Relaxed surfaces of Mg5Hf9N14 (C2/m)

Miller indices refer to the conventional cell with roughly a = 5.5 Å, b = 22.2 Å, c = 5.5 Å, beta = 109.4°. A slab's termination, or an adsorbate's site, needn't be the most stable one. Unless it was free, the lattice is the bulk crystal's, which may come from another functional.

A (171) slab (45 Hf, 25 Mg and 70 N atoms), relaxed in r2SCAN:
140
Lattice="8.9579 0 0 2.2288 15.6811 0 0 0 24.0231" pbc="T T F"
N 6.732 2.202 7.518
N 2.245 2.297 7.491
N 4.445 4.439 7.545
Mg 6.712 4.502 7.547
N 9.022 4.476 7.484
N 2.203 6.742 7.524
N 6.771 6.776 7.521
N 4.474 9.015 7.501
N 6.675 11.149 7.537
N 2.285 11.192 7.497
N 9.018 13.493 7.492
N 8.93 0.013 7.555
N 4.529 0.06 7.556
Hf 4.468 2.241 7.609
Hf 8.984 2.265 7.634
Mg 4.519 6.733 7.559
Hf 8.932 6.681 7.623
N 8.964 8.908 7.566
Hf 2.272 8.988 7.645
Hf 6.694 8.965 7.616
Hf 4.501 11.227 7.629
Mg 8.945 11.259 7.591
Hf 2.203 13.405 7.641
N 4.416 13.401 7.569
Mg 6.757 13.437 7.554
Hf 8.926 15.637 7.622
Mg 4.505 15.673 7.57
Hf 2.267 4.498 7.652
N 6.736 0.007 9.701
N 4.478 2.241 9.688
N 8.978 2.242 9.703
N 2.24 4.486 9.728
N 6.76 4.488 9.72
N 8.969 6.741 9.697
N 2.235 8.976 9.72
N 6.736 8.975 9.689
N 4.508 11.238 9.697
N 2.246 13.443 9.727
N 6.716 13.453 9.748
Mg 2.264 2.24 9.789
Hf 6.72 2.323 9.834
Hf 4.527 4.512 9.798
Mg 8.955 4.504 9.793
Hf 2.312 6.719 9.825
Hf 6.672 6.664 9.835
N 4.48 6.755 9.759
Mg 4.502 8.999 9.82
Hf 8.954 9.006 9.822
Mg 2.23 11.213 9.797
N 8.941 11.173 9.788
Hf 6.752 11.268 9.83
Mg 8.947 13.411 9.76
Hf 4.51 13.462 9.801
Hf 6.693 15.647 9.841
Hf 2.273 15.678 9.817
N 4.474 15.674 9.788
N 4.505 0.045 12.008
Mg 6.724 -0.001 11.998
N 8.956 0.01 12.023
N 2.249 2.244 12
N 6.699 2.21 12.015
Hf 8.948 2.233 11.972
Mg 4.481 2.255 12.025
Hf 2.256 4.502 11.989
N 4.463 4.474 12.029
Hf 6.698 4.495 11.986
N 8.975 4.486 12.017
N 2.223 6.737 12.039
Hf 4.492 6.714 12
N 6.749 6.774 12.028
Mg 8.961 6.756 12.044
Hf 2.238 8.968 12.012
N 4.465 8.955 12.036
Mg 6.717 8.968 12.012
N 8.969 8.981 11.987
N 2.253 11.198 11.984
Mg 4.473 11.179 11.979
N 6.685 11.161 11.995
Hf 8.942 11.221 12.023
Hf 2.22 13.434 12.034
N 4.458 13.449 12.006
Hf 6.736 13.441 12.037
N 8.97 13.462 11.994
Hf 2.257 0.021 12.051
Mg 8.941 0.015 14.234
Hf 2.203 2.257 14.206
Hf 6.741 2.288 14.182
N 8.959 2.262 14.235
Hf 8.924 4.474 14.222
Mg 2.246 6.722 14.226
Hf 6.682 6.668 14.193
N 4.493 6.762 14.235
Hf 4.48 8.929 14.201
Mg 8.932 8.937 14.204
Hf 2.164 11.217 14.199
Hf 6.762 11.272 14.188
Mg 4.478 13.431 14.23
Hf 8.906 13.424 14.225
Hf 6.714 15.612 14.189
N 2.227 0.012 14.32
N 6.726 0.013 14.335
N 4.469 2.247 14.322
N 2.23 4.492 14.296
Mg 4.486 4.524 14.263
N 6.718 4.483 14.275
N 8.926 6.698 14.326
N 2.241 8.96 14.303
N 6.697 8.961 14.334
N 4.464 11.195 14.326
N 8.953 11.181 14.264
N 2.236 13.45 14.295
N 6.674 13.447 14.303
Hf 6.737 0.013 16.414
Hf 4.508 2.299 16.401
Hf 2.273 4.53 16.382
Mg 4.489 6.677 16.432
Hf 8.933 6.708 16.394
Hf 2.203 8.947 16.378
Hf 6.74 8.971 16.408
Hf 4.501 11.254 16.4
Hf 2.208 13.437 16.371
Hf 4.45 15.67 16.389
N 4.473 0.053 16.505
N 2.275 2.241 16.468
N 6.676 2.194 16.467
Mg 8.929 2.263 16.453
N 4.415 4.443 16.531
Mg 6.676 4.498 16.469
N 9.018 4.534 16.454
N 2.191 6.743 16.526
N 6.758 6.787 16.486
N 8.96 8.92 16.522
N 4.47 9.028 16.457
N 2.273 11.193 16.499
N 6.663 11.159 16.502
Mg 8.915 11.202 16.464
Mg 6.721 13.433 16.477
N 4.412 13.46 16.539
N 8.989 13.496 16.478
N 2.231 15.639 16.532

A (10-1) slab (45 Hf, 25 Mg and 70 N atoms), relaxed in r2SCAN:
140
Lattice="6.3328 0 0 0 22.1881 0 0 0 24.0179" pbc="T T F"
N 3.079 0 7.452
Mg 4.718 1.551 7.544
N 0.062 3.188 7.544
N 0.002 6.377 7.542
N 3.12 6.392 7.486
N 0.002 9.492 7.546
N 3.121 9.487 7.508
N 0.002 12.696 7.546
N 3.121 12.701 7.508
N 0.002 15.811 7.542
N 3.12 15.796 7.486
N 0.062 19 7.544
Mg 4.718 20.637 7.544
N 0.058 0 7.556
Hf 1.601 1.568 7.593
N 3.086 3.194 7.556
Mg 4.724 4.716 7.554
Hf 1.58 4.755 7.605
Hf 4.698 7.928 7.645
Hf 1.589 11.094 7.63
Mg 4.699 11.094 7.601
Hf 4.698 14.26 7.645
Hf 1.58 17.434 7.605
Mg 4.724 17.472 7.554
N 3.086 18.994 7.556
Hf 1.601 20.621 7.593
Hf 1.578 7.932 7.67
Hf 1.578 14.256 7.67
N 1.565 1.584 9.686
N 1.568 4.76 9.691
N 4.726 4.757 9.745
N 1.546 7.929 9.745
N 4.726 7.925 9.72
N 1.538 11.094 9.691
N 1.546 14.259 9.745
N 4.726 14.263 9.72
N 1.568 17.428 9.691
N 4.726 17.431 9.745
N 1.565 20.604 9.686
Mg 3.152 0 9.768
Hf 6.269 0 9.77
N 4.731 1.574 9.76
Hf 3.202 3.17 9.807
Hf 6.288 3.166 9.803
Mg 3.15 6.319 9.791
Hf 6.273 6.284 9.82
Hf 6.276 9.531 9.821
Mg 3.15 9.563 9.803
N 4.757 11.094 9.784
Mg 3.15 12.625 9.803
Hf 6.276 12.657 9.821
Mg 3.15 15.869 9.791
Hf 6.273 15.904 9.82
Hf 3.202 19.018 9.807
Hf 6.288 19.023 9.803
N 4.731 20.614 9.76
N 3.179 0 12.04
N 6.307 0 11.978
Mg 1.577 1.522 12.009
Hf 4.743 1.583 12.009
N 0.02 3.154 12.004
N 3.134 3.154 12.014
Mg 1.577 4.738 12.009
Hf 4.743 4.762 12.009
N 0.016 6.33 12.026
N 3.138 6.33 11.992
Hf 1.577 7.914 12.009
Hf 4.743 7.926 12.009
N 0.014 9.513 12.017
N 3.139 9.513 12.001
Mg 1.577 11.094 12.009
Hf 4.743 11.094 12.009
N 0.014 12.675 12.017
N 3.139 12.675 12.001
Hf 1.577 14.275 12.009
Hf 4.743 14.262 12.009
N 0.016 15.859 12.026
N 3.138 15.859 11.992
Hf 4.743 17.426 12.009
Mg 1.577 17.45 12.009
N 0.02 19.034 12.004
N 3.134 19.034 12.014
Hf 4.743 20.605 12.009
Mg 1.577 20.666 12.009
Mg 0.001 0 14.25
Hf 3.218 0 14.248
Hf 3.199 3.166 14.215
Hf 6.284 3.17 14.211
Mg 0.003 6.319 14.227
Hf 3.213 6.284 14.198
Hf 3.21 9.531 14.197
Mg 0.003 9.563 14.215
N 4.729 11.094 14.234
Mg 0.003 12.625 14.215
Hf 3.21 12.657 14.197
Mg 0.003 15.869 14.227
Hf 3.213 15.904 14.198
Hf 3.199 19.023 14.215
Hf 6.284 19.018 14.211
N 1.589 1.584 14.332
N 4.755 1.574 14.257
N 1.586 4.76 14.327
N 4.761 4.757 14.273
N 1.608 7.929 14.273
N 4.76 7.925 14.298
N 1.615 11.094 14.327
N 1.608 14.259 14.273
N 4.76 14.263 14.298
N 1.586 17.428 14.327
N 4.761 17.431 14.273
N 1.589 20.604 14.332
N 4.755 20.614 14.257
Hf 1.575 7.932 16.348
Hf 1.575 14.256 16.348
Hf 1.552 1.568 16.425
Hf 1.574 4.755 16.413
Hf 4.789 7.928 16.373
Hf 1.565 11.094 16.387
Mg 4.787 11.094 16.417
Hf 4.789 14.26 16.373
Hf 1.574 17.434 16.413
Hf 1.552 20.621 16.425
N 3.096 0 16.462
Mg 4.768 1.551 16.474
N 0.067 3.194 16.462
N 3.091 3.188 16.474
Mg 4.762 4.716 16.463
N 0.033 6.392 16.532
N 3.151 6.377 16.476
N 0.033 9.487 16.51
N 3.151 9.492 16.472
N 0.033 12.701 16.51
N 3.151 12.696 16.472
N 0.033 15.796 16.532
N 3.151 15.811 16.476
Mg 4.762 17.472 16.463
N 0.067 18.994 16.462
N 3.091 19 16.474
Mg 4.768 20.637 16.474
N 0.075 0 16.565
